Relaxed structures from a DFT study of these cases:
- an O vacancy with added F near the interface of amorphous HfO2 on amorphous In3GaZn2O8
- an O vacancy near the interface of amorphous HfO2 on amorphous In3GaZn2O8

They can include metastable forms and reference structures, such as a clean host or a free molecule. Learned potentials proposed many of the starting structures, and made any amorphous part.

A periodic cell (FGa10Hf40In30O159Zn20, charge +1), relaxed in r2SCAN:
260
Lattice="11 0 0 0 11 0 0 0 26.6804" pbc="T T T"
O 4.355 5.747 0.34
In 1.723 9.252 0.275
O 5.084 10.997 0.504
Ga 0.834 4.084 0.741
O 3.477 8.265 0.729
O 10.504 5.394 0.912
In 9.627 1.832 0.951
Zn 5.084 1.863 1.081
O 0.398 7.788 1.131
O 7.008 5.286 1.422
Zn 6.899 7.372 1.422
O 7.415 9.674 1.487
O 8.845 7.343 1.582
In 9.611 9.388 1.798
O 0.582 2.609 1.906
O 0.697 10.217 1.907
In 1.884 0.955 1.981
O 1.939 5.053 1.979
In 4.87 9.506 1.964
In 3.655 6.508 2.119
Zn 7.224 0.41 2.334
In 8.882 5.263 2.344
O 3.576 2.158 2.412
Ga 0.729 6.454 2.41
O 9.237 0.407 2.479
O 6.429 2.267 2.511
Zn 5.92 4.113 2.454
O 9.146 3.198 2.759
O 5.389 7.606 2.764
O 3.129 10.41 2.929
Zn 3.025 3.797 3.287
O 2.111 7.34 3.3
O 4.598 5.018 3.469
O 5.775 10.701 3.561
O 10.504 5.918 3.671
In 1.537 9.252 3.708
Zn 4.238 0.861 3.83
O 10.26 9.083 3.894
Zn 7.756 2.449 3.966
In 10.99 3.381 3.983
O 7.883 5.621 4.239
O 0.686 1.273 4.261
In 9.945 0.121 4.515
In 5.764 6.578 4.666
In 9.237 7.372 4.682
O 1.854 3.936 4.785
O 8.003 0.689 4.932
O 7.28 8.09 4.897
In 6.636 9.939 5.338
O 3.491 1.341 5.487
O 9.77 3.632 5.637
O 7.037 3.099 5.671
O 3.831 6.91 5.685
O 1.851 9.307 5.766
Ga 8.073 4.652 5.854
In 1.531 1.158 6.224
In 2.601 5.257 6.212
O 6.305 5.507 6.368
O 4.747 9.704 6.36
O 10.655 0.03 6.523
Ga 3.351 8.466 6.534
O 9.901 7.926 6.569
Ga 4.256 0.416 6.899
In 7.639 1.441 6.937
Zn 5.484 3.59 6.865
Zn 0.318 9.166 6.979
O 7.484 10.366 7.211
O 5.575 1.571 7.403
O 8.81 5.304 7.448
O 3.811 4.229 7.505
O 0.991 5.52 7.453
In 10.557 3.964 7.658
O 2.73 0.314 7.902
O 0.831 2.246 7.918
Ga 9.146 7.036 7.949
O 9.068 2.312 8.11
Zn 6.354 6.063 8.171
O 2.824 8.096 8.276
In 10.307 0.56 8.566
O 6.328 4.079 8.809
O 7.537 7.549 8.761
Zn 1.442 6.724 8.939
O 0.495 9.743 8.874
In 7.029 9.667 9.084
Zn 2.142 1.942 9.324
O 10.402 6.985 9.306
Zn 5.426 1.324 9.398
In 2.64 9.814 9.511
In 4.312 4.466 9.556
O 4.993 10.392 9.574
O 7.285 1.199 9.743
In 7.987 3.338 9.785
O 10.017 4.228 9.806
O 5.263 6.446 9.813
O 9.054 9.991 9.753
O 3.991 2.438 9.871
O 2.637 5.676 10.193
Ga 10.508 8.764 10.261
O 10.422 1.131 10.545
O 2.308 0.462 10.74
Ga 9.772 5.863 10.814
O 1.285 7.994 10.755
In 6.992 7.071 10.992
O 1.649 2.979 11.114
In 3.74 7.223 11.082
O 7.968 5.246 11.198
O 6.668 9.124 11.191
In 8.509 0.516 11.266
O 9.169 7.62 11.35
In 10.607 2.982 11.527
O 3.562 9.182 11.55
Ga 5.154 10.162 11.534
O 8.495 2.681 11.826
Zn 0.782 0.334 11.866
In 3.548 1.946 11.909
O 4.068 4.103 12.023
In 2.027 4.815 12.03
O 5.456 0.924 12.236
O 10.812 5.121 12.245
O 10.791 9.665 12.193
O 5.385 6.766 12.524
In 1.232 8.21 12.839
Zn 7.992 4.204 12.942
In 9.142 8.678 13.143
O 8.172 10.689 13.119
O 10.829 1.524 13.158
O 2.639 6.615 13.159
Ga 4.941 5.115 13.251
O 2.586 1.038 13.549
O 5.152 9.924 13.677
O 6.32 4.072 13.834
O 1.46 3.939 13.866
O 10.653 7.283 13.936
Zn 5.729 8.105 13.921
O 7.588 7.849 14.09
Hf 6.327 0.484 14.216
Zn 3.306 10.375 14.281
Zn 9.706 0.515 14.389
Hf 10.952 5.29 14.425
O 8.903 4.933 14.549
Hf 1.167 2.083 14.678
O 2.127 8.793 14.689
O 4.255 5.311 14.997
O 5.122 1.919 15.139
O 8.09 0.696 15.349
Hf 3.065 6.999 15.338
O 10.578 3.209 15.38
Zn 7.989 6.589 15.387
O 0.369 0.12 15.452
O 4.832 7.985 15.656
Hf 5.665 3.896 15.797
O 1.41 5.915 15.855
O 3.085 10.686 16.25
O 5.919 10.771 16.172
O 2.394 2.32 16.266
F 9.976 6.007 16.406
O 7.335 2.838 16.463
Hf 9.049 3.885 16.528
O 6.866 5.401 16.454
Hf 1.291 9.782 16.644
Hf 4.28 1.148 16.89
O 7.627 7.898 17.02
Hf 5.804 8.929 17.169
Hf 7.75 0.916 17.294
O 2.489 7.825 17.285
O 4.498 3.453 17.381
O 10.804 8.31 17.358
O 0.192 4.211 17.678
O 9.436 10.709 17.661
Hf 0.772 6.485 17.772
Hf 2.062 3.356 17.924
O 9.306 2.177 18.038
O 5.917 1.284 18.315
O 8.643 4.756 18.258
Hf 9.024 8.801 18.317
Hf 7.027 6.077 18.392
O 5.3 7.412 18.437
O 1.279 10.69 18.446
O 4.481 9.932 18.475
O 7.205 10.013 18.501
O 3.352 1.851 18.69
O 2.252 5.234 18.773
O 0.911 2.16 19.114
Hf 10.496 0.59 19.188
Hf 10.104 3.732 19.428
O 5.959 4.82 19.354
Hf 3.604 8.181 19.389
Hf 5.212 3.004 19.462
O 10.696 5.924 19.547
O 8.326 7.228 19.51
O 1.49 7.72 19.71
O 10.027 9.488 19.957
Hf 5.897 10.719 20.024
Hf 2.485 0.695 20.122
O 6.832 2.451 20.477
O 9.808 1.965 20.617
O 4.513 1.055 20.738
O 8.738 4.52 20.739
Hf 1.541 5.792 20.696
O 3.623 6.638 20.712
O 2.693 9.723 20.723
O 5.06 9.064 20.882
O 0.601 0.201 20.99
O 0.498 4 21.041
O 4.263 3.704 21.146
Hf 9.296 6.371 21.161
Hf 0.682 9.088 21.193
O 7.327 10.664 21.369
O 2.271 1.93 21.741
O 0.115 7 21.899
Hf 7.495 3.491 21.974
Hf 0.268 2.14 22.082
O 8.02 7.631 22.1
Hf 4.408 5.506 22.245
O 6.42 5.209 22.38
O 2.265 5.642 22.576
Hf 3.903 9.131 22.598
Hf 4.143 2.156 22.663
Hf 8.196 9.543 22.669
O 1.962 8.578 22.82
O 10.216 9.412 22.782
O 4.187 0.031 23.111
O 8.87 5.396 23.087
O 6.197 2.359 23.225
O 8.934 2.611 23.224
O 4.823 7.379 23.279
O 4.048 4.056 23.639
O 0.585 0.682 23.713
O 0.448 3.257 23.802
Hf 7.259 6.603 23.814
Hf 1.354 6.889 23.858
O 8.623 10.934 24.238
O 7.269 8.667 24.273
Hf 9.743 4.211 24.525
O 3.212 1.833 24.558
Hf 7.534 1.704 24.655
Hf 10.505 10.253 24.695
O 6.135 0.204 24.912
O 10.932 5.915 24.913
O 3.749 9.197 24.855
O 5.755 5.794 25.001
O 2.808 6.318 25.072
O 0.585 8.511 25.243
Hf 4.127 0.118 25.262
Hf 1.177 1.899 25.262
O 8.041 3.524 25.431
O 8.395 6.284 25.502
Hf 3.869 4.321 25.613
Hf 4.495 7.388 25.608
Hf 7.275 9.913 26.095
O 10.853 0.568 26.197
O 10.597 3.127 26.188
O 9.284 9.162 26.22
O 2.17 3.512 26.278
Zn 6.772 4.679 26.297
O 5.298 3.148 26.36
Hf 10.021 7.117 26.364
O 2.391 0.309 26.509
O 7.941 0.98 26.616
O 6.048 8.295 26.571

A periodic cell (FGa10Hf40In30O159Zn20, charge +1), relaxed in r2SCAN:
260
Lattice="11 0 0 0 11 0 0 0 26.6804" pbc="T T T"
O 4.356 5.728 0.336
In 1.728 9.247 0.283
O 5.072 10.989 0.521
Ga 0.84 4.071 0.746
O 3.481 8.252 0.735
O 10.513 5.383 0.914
In 9.627 1.822 0.953
Zn 5.066 1.86 1.078
O 0.408 7.774 1.131
O 6.998 5.285 1.431
Zn 6.908 7.382 1.433
O 7.429 9.644 1.484
O 8.857 7.332 1.591
In 9.628 9.38 1.804
O 0.575 2.605 1.913
O 0.715 10.194 1.932
In 1.871 0.944 2.023
O 1.94 5.031 2.001
In 4.86 9.496 1.976
In 3.662 6.489 2.114
Zn 7.226 0.399 2.289
In 8.88 5.256 2.335
O 3.565 2.154 2.411
Ga 0.737 6.446 2.411
O 9.241 0.397 2.485
O 6.409 2.252 2.52
Zn 5.921 4.104 2.467
O 9.133 3.191 2.758
O 5.388 7.596 2.771
O 3.136 10.401 2.969
Zn 3.021 3.782 3.314
O 2.124 7.317 3.309
O 4.592 5.007 3.483
O 5.799 10.69 3.557
O 10.515 5.894 3.672
Zn 4.279 0.871 3.811
In 1.565 9.225 3.757
O 10.284 9.078 3.905
Zn 7.752 2.412 3.96
In 10.977 3.406 3.971
O 0.696 1.288 4.245
O 7.892 5.628 4.229
In 9.966 0.122 4.523
In 5.769 6.575 4.669
In 9.244 7.368 4.676
O 1.853 3.877 4.834
O 7.283 8.085 4.912
O 8.025 0.679 4.954
In 6.651 9.94 5.348
O 3.521 1.379 5.456
O 9.784 3.657 5.643
O 7.048 3.086 5.657
O 3.86 6.894 5.747
Ga 8.078 4.646 5.836
O 1.873 9.188 5.824
In 1.552 1.326 6.203
In 2.606 5.25 6.22
O 6.305 5.477 6.35
O 4.75 9.714 6.37
O 10.713 0.088 6.524
O 9.89 7.985 6.548
Ga 3.397 8.443 6.611
Zn 5.484 3.584 6.84
Ga 4.256 0.438 6.869
In 7.635 1.449 6.955
Zn 0.313 9.211 6.976
O 7.474 10.377 7.227
O 5.571 1.578 7.413
O 8.8 5.36 7.421
O 0.993 5.568 7.444
O 3.801 4.188 7.496
In 10.539 4.019 7.67
O 2.714 0.382 7.846
O 0.845 2.334 7.926
Ga 9.124 7.103 7.923
O 9.07 2.342 8.1
Zn 6.446 6.042 8.15
O 2.96 8.104 8.424
In 10.323 0.603 8.562
O 7.532 7.587 8.749
O 6.354 4.064 8.787
O 0.519 9.763 8.88
Zn 1.385 6.702 8.974
In 7.031 9.691 9.109
O 10.382 7.04 9.272
Zn 5.418 1.34 9.415
Zn 2.107 2.067 9.369
In 4.346 4.458 9.532
In 2.637 9.964 9.455
O 4.939 10.415 9.587
O 9.063 10.054 9.74
O 7.279 1.226 9.755
In 8.009 3.356 9.792
O 10.016 4.275 9.81
O 5.325 6.407 9.755
O 3.986 2.463 9.9
O 2.666 5.643 10.173
Ga 10.507 8.801 10.266
O 10.428 1.243 10.514
In 3.723 7.381 10.637
O 2.285 0.542 10.732
Ga 9.767 5.938 10.784
O 1.283 7.901 10.752
In 6.96 7.076 11.072
O 1.635 3.032 11.173
O 7.976 5.285 11.2
O 6.579 9.101 11.152
In 8.55 0.587 11.272
O 9.146 7.689 11.322
In 10.607 3.063 11.614
O 3.475 9.186 11.554
Ga 5.096 10.162 11.558
Zn 0.751 0.391 11.844
O 8.503 2.731 11.835
In 3.543 1.959 11.945
O 4.022 4.082 12.113
In 2.034 4.864 12.059
O 10.809 9.695 12.069
O 5.412 0.917 12.233
O 10.839 5.277 12.192
O 5.153 6.822 12.445
In 1.332 8.35 12.796
Zn 8.093 4.28 12.954
O 8.047 10.689 13.04
O 10.788 1.493 13.147
In 9.094 8.8 13.098
Ga 4.952 5.162 13.225
O 2.173 6.472 13.454
O 2.57 1.012 13.561
O 5.144 9.888 13.655
O 6.406 4.226 13.796
O 7.573 7.622 13.839
O 1.173 3.913 13.939
Zn 5.715 8.06 13.889
O 10.624 7.579 13.96
Hf 6.331 0.429 14.207
Hf 0.084 5.668 14.344
Zn 3.336 10.395 14.341
O 9.197 4.814 14.529
Zn 9.744 0.702 14.661
Hf 1.147 2.041 14.684
O 2.234 8.78 14.691
O 4.271 5.307 14.98
O 5.178 1.952 15.069
O 8.05 0.417 15.395
Zn 8.015 6.656 15.38
Hf 3.083 6.977 15.385
O 0.453 10.96 15.387
O 10.357 2.427 15.626
O 4.873 7.966 15.648
Hf 5.755 3.901 15.742
O 1.423 5.924 15.953
O 2.432 2.392 16.217
O 5.816 10.771 16.159
O 7.455 2.802 16.341
O 3.09 10.741 16.295
Hf 9.203 3.832 16.436
O 6.91 5.432 16.392
F 9.984 6.095 16.374
Hf 1.337 9.77 16.666
Hf 4.317 1.221 16.845
O 7.655 7.939 16.955
Hf 5.803 8.932 17.166
Hf 7.77 0.912 17.315
O 4.635 3.419 17.34
O 2.53 7.824 17.323
O 10.829 8.317 17.392
O 0.111 4.127 17.567
O 9.468 10.697 17.657
Hf 0.766 6.522 17.817
Hf 1.986 3.33 17.905
O 9.211 2.102 18.227
O 8.636 4.68 18.19
O 5.926 1.277 18.305
Hf 9.029 8.806 18.302
Hf 7.065 6.027 18.354
O 5.329 7.39 18.42
O 4.496 9.891 18.509
O 7.214 10.015 18.488
O 1.272 10.697 18.469
O 3.336 1.884 18.668
O 2.204 5.167 18.77
O 0.861 2.157 19.115
Hf 10.466 0.57 19.231
O 5.98 4.81 19.344
Hf 5.219 3 19.445
Hf 10.049 3.689 19.426
Hf 3.632 8.146 19.389
O 10.686 5.872 19.526
O 8.344 7.201 19.47
O 1.488 7.679 19.706
O 10.015 9.469 19.971
Hf 5.894 10.7 20.021
Hf 2.487 0.672 20.09
O 6.813 2.427 20.493
O 4.504 1.028 20.717
O 9.807 1.95 20.698
O 8.699 4.512 20.713
Hf 1.531 5.749 20.704
O 3.624 6.585 20.691
O 2.698 9.695 20.715
O 5.073 9.037 20.901
O 0.617 0.18 21.004
O 4.275 3.688 21.143
O 0.475 3.987 21.052
Hf 9.291 6.351 21.146
Hf 0.688 9.07 21.19
O 7.333 10.642 21.363
O 2.283 1.918 21.717
O 0.111 6.976 21.885
Hf 7.495 3.463 21.982
Hf 0.294 2.13 22.095
O 8.023 7.613 22.087
Hf 4.412 5.485 22.24
O 6.422 5.187 22.387
O 2.265 5.624 22.578
Hf 3.902 9.122 22.597
Hf 4.143 2.138 22.654
Hf 8.203 9.526 22.665
O 1.959 8.56 22.816
O 10.221 9.396 22.787
O 4.192 0.02 23.112
O 8.876 5.372 23.077
O 6.192 2.342 23.24
O 8.91 2.603 23.264
O 4.81 7.363 23.28
O 4.044 4.037 23.634
O 0.598 0.664 23.729
O 0.443 3.241 23.818
Hf 7.269 6.58 23.809
Hf 1.358 6.873 23.857
O 8.618 10.916 24.249
O 7.279 8.642 24.268
Hf 9.734 4.198 24.539
O 3.211 1.82 24.557
Hf 7.524 1.696 24.676
Hf 10.507 10.239 24.698
O 6.133 0.181 24.926
O 10.936 5.902 24.913
O 3.746 9.186 24.859
O 5.761 5.783 24.998
O 2.808 6.302 25.075
O 0.591 8.497 25.248
Hf 4.126 0.107 25.267
Hf 1.179 1.88 25.278
O 8.046 3.505 25.476
O 8.408 6.257 25.497
Hf 3.869 4.302 25.606
Hf 4.497 7.374 25.602
Hf 7.284 9.886 26.088
O 10.848 0.549 26.209
O 10.601 3.112 26.197
O 9.291 9.14 26.222
O 5.303 3.128 26.347
O 2.174 3.5 26.285
Zn 6.766 4.675 26.307
Hf 10.032 7.105 26.362
O 2.39 0.301 26.519
O 7.933 0.956 26.64
O 6.051 8.279 26.567

A periodic cell (FGa10Hf40In30O159Zn20, charge +1), relaxed in HSE06:
260
Lattice="11 0 0 0 11 0 0 0 26.6804" pbc="T T T"
O 4.35 5.773 0.328
In 1.718 9.238 0.276
O 5.048 0.011 0.532
Ga 0.829 4.066 0.748
O 3.481 8.282 0.724
O 10.508 5.386 0.914
In 9.64 1.813 0.95
Zn 5.066 1.873 1.099
O 0.409 7.776 1.115
O 7.028 5.302 1.425
Zn 6.905 7.394 1.425
O 7.439 9.664 1.469
O 8.86 7.352 1.571
In 9.624 9.393 1.797
O 0.596 2.581 1.906
O 0.709 10.198 1.92
In 1.896 0.932 1.95
O 1.939 5.053 1.967
In 4.845 9.515 1.972
In 3.663 6.518 2.104
Zn 7.217 0.399 2.305
In 8.895 5.27 2.343
O 3.557 2.147 2.428
Zn 5.934 4.125 2.441
Ga 0.736 6.453 2.399
O 9.239 0.406 2.483
O 6.437 2.273 2.511
O 9.169 3.209 2.768
O 5.38 7.623 2.764
O 3.112 10.402 2.952
Zn 3.02 3.81 3.272
O 2.123 7.344 3.272
O 4.601 5.033 3.447
O 5.773 10.697 3.562
O 10.498 5.961 3.655
In 1.549 9.232 3.738
Zn 4.225 0.854 3.836
O 10.269 9.099 3.899
Zn 7.769 2.426 3.956
In 10.99 3.373 3.99
O 7.898 5.641 4.229
O 0.652 1.302 4.308
In 9.947 0.122 4.525
In 5.758 6.583 4.66
In 9.229 7.39 4.665
O 1.846 3.961 4.771
O 8.013 0.673 4.946
O 7.268 8.096 4.894
In 6.627 9.938 5.341
O 3.47 1.333 5.49
O 9.798 3.686 5.643
O 7.067 3.092 5.66
O 3.836 6.893 5.733
Ga 8.088 4.656 5.831
O 1.854 9.203 5.802
In 1.521 1.217 6.244
In 2.59 5.248 6.214
O 6.309 5.49 6.329
O 4.733 9.708 6.359
O 10.671 0.047 6.539
O 9.887 7.939 6.543
Ga 3.374 8.444 6.594
Zn 5.497 3.593 6.838
Ga 4.248 0.42 6.895
In 7.622 1.444 6.941
Zn 0.294 9.185 6.973
O 7.435 10.383 7.219
O 5.563 1.579 7.396
O 8.791 5.332 7.436
O 3.814 4.217 7.475
O 1.002 5.52 7.468
In 10.537 3.987 7.668
O 2.714 0.333 7.878
O 0.833 2.291 7.924
Ga 9.135 7.066 7.928
O 9.063 2.312 8.082
Zn 6.445 6.029 8.14
O 2.929 8.099 8.399
In 10.292 0.581 8.57
O 7.538 7.571 8.736
O 6.349 4.064 8.793
O 0.491 9.748 8.885
Zn 1.398 6.689 8.979
In 7.031 9.66 9.091
O 10.389 7.023 9.28
Zn 5.422 1.346 9.405
Zn 2.1 2.029 9.375
In 4.33 4.453 9.502
In 2.609 9.916 9.48
O 4.992 10.418 9.563
O 5.31 6.395 9.747
O 9.036 10.055 9.739
O 7.28 1.28 9.777
In 8.01 3.354 9.782
O 10.002 4.254 9.802
O 3.979 2.469 9.898
O 2.674 5.634 10.201
Ga 10.492 8.792 10.268
O 10.411 1.222 10.516
O 2.284 0.513 10.736
In 3.735 7.344 10.684
Ga 9.764 5.919 10.782
O 1.293 7.923 10.759
In 6.952 7.051 11.041
O 6.58 9.063 11.135
O 1.622 3.012 11.169
O 7.976 5.284 11.197
In 8.531 0.597 11.268
O 9.142 7.674 11.308
O 3.515 9.176 11.496
Ga 5.12 10.154 11.524
In 10.604 3.042 11.601
Zn 0.737 0.376 11.842
O 8.518 2.736 11.832
In 3.542 1.939 11.934
O 3.998 4.05 12.146
In 2.029 4.827 12.069
O 10.79 9.676 12.07
O 5.403 0.899 12.22
O 10.839 5.254 12.182
O 5.153 6.791 12.441
In 1.277 8.31 12.805
Zn 8.088 4.27 12.956
O 8.033 10.677 13.016
O 10.796 1.489 13.148
In 9.066 8.786 13.072
Ga 4.939 5.138 13.232
O 2.16 6.454 13.443
O 2.58 1.01 13.553
O 5.145 9.881 13.647
O 6.399 4.215 13.796
O 1.171 3.903 13.938
O 7.573 7.636 13.866
O 10.592 7.553 13.941
Zn 5.713 8.052 13.877
Hf 6.329 0.417 14.197
Hf 0.082 5.647 14.336
Zn 3.331 10.382 14.331
O 9.201 4.797 14.537
Zn 9.755 0.708 14.678
Hf 1.157 2.025 14.677
O 2.222 8.767 14.66
O 4.271 5.304 14.983
O 5.187 1.941 15.069
O 8.046 0.418 15.379
Zn 8.027 6.654 15.392
Hf 3.072 6.973 15.375
O 0.467 10.959 15.392
O 10.374 2.425 15.626
O 4.858 7.962 15.639
Hf 5.762 3.895 15.743
O 1.414 5.922 15.944
O 2.433 2.385 16.219
O 5.826 10.771 16.164
O 7.455 2.793 16.342
O 3.098 10.732 16.287
Hf 9.207 3.813 16.444
O 6.91 5.424 16.393
F 9.983 6.097 16.374
Hf 1.348 9.766 16.671
Hf 4.317 1.223 16.841
O 7.644 7.929 16.971
Hf 5.793 8.923 17.16
Hf 7.758 0.901 17.302
O 4.646 3.396 17.332
O 2.51 7.826 17.299
O 10.823 8.321 17.397
O 0.105 4.122 17.57
O 9.449 10.696 17.661
Hf 0.764 6.525 17.808
Hf 1.976 3.324 17.899
O 9.213 2.1 18.213
O 8.638 4.68 18.186
O 5.922 1.267 18.311
Hf 9.021 8.805 18.306
Hf 7.067 6.023 18.351
O 5.325 7.387 18.418
O 4.494 9.876 18.507
O 7.202 10.007 18.481
O 1.266 10.702 18.464
O 3.335 1.891 18.668
O 2.194 5.163 18.758
O 0.862 2.154 19.114
Hf 10.463 0.572 19.223
O 5.976 4.801 19.323
Hf 5.219 2.994 19.448
Hf 10.045 3.689 19.424
Hf 3.644 8.139 19.407
O 10.69 5.875 19.524
O 8.345 7.198 19.471
O 1.5 7.676 19.701
O 10.016 9.475 19.965
Hf 5.88 10.69 20.011
Hf 2.479 0.679 20.086
O 6.806 2.433 20.502
O 4.497 1.023 20.712
O 9.812 1.95 20.687
O 8.695 4.512 20.707
Hf 1.53 5.751 20.695
O 3.619 6.565 20.689
O 2.689 9.701 20.714
O 5.051 9.025 20.895
O 0.615 0.185 20.993
O 0.471 3.989 21.043
Hf 9.295 6.346 21.139
O 4.288 3.686 21.156
Hf 0.688 9.073 21.182
O 7.316 10.615 21.351
O 2.283 1.92 21.714
O 0.115 6.98 21.874
Hf 7.484 3.477 21.984
Hf 0.295 2.135 22.084
O 8.037 7.608 22.088
Hf 4.401 5.485 22.254
O 6.416 5.201 22.39
O 2.259 5.624 22.574
Hf 3.893 9.132 22.6
Hf 4.144 2.138 22.655
Hf 8.205 9.522 22.656
O 1.956 8.562 22.809
O 10.223 9.399 22.779
O 4.203 0.027 23.115
O 8.871 5.365 23.064
O 6.192 2.346 23.243
O 8.899 2.612 23.26
O 4.794 7.373 23.273
O 4.043 4.035 23.646
O 0.59 0.674 23.715
O 0.424 3.242 23.814
Hf 7.274 6.582 23.802
Hf 1.355 6.878 23.848
O 8.619 10.909 24.235
O 7.289 8.64 24.259
Hf 9.72 4.211 24.544
O 3.203 1.81 24.556
Hf 7.537 1.696 24.664
Hf 10.512 10.243 24.686
O 3.746 9.198 24.844
O 6.137 0.19 24.941
O 10.938 5.91 24.908
O 5.761 5.805 24.995
O 2.814 6.314 25.062
O 0.596 8.508 25.24
Hf 4.129 0.111 25.268
Hf 1.17 1.896 25.257
O 8.031 3.508 25.458
O 8.424 6.24 25.477
Hf 3.849 4.339 25.612
Hf 4.502 7.396 25.596
Hf 7.304 9.893 26.078
O 10.854 0.56 26.189
O 10.589 3.116 26.201
O 9.304 9.147 26.212
O 2.159 3.51 26.272
Zn 6.761 4.682 26.302
O 5.265 3.186 26.404
Hf 10.029 7.108 26.364
O 2.383 0.288 26.514
O 7.961 0.962 26.617
O 6.055 8.302 26.555
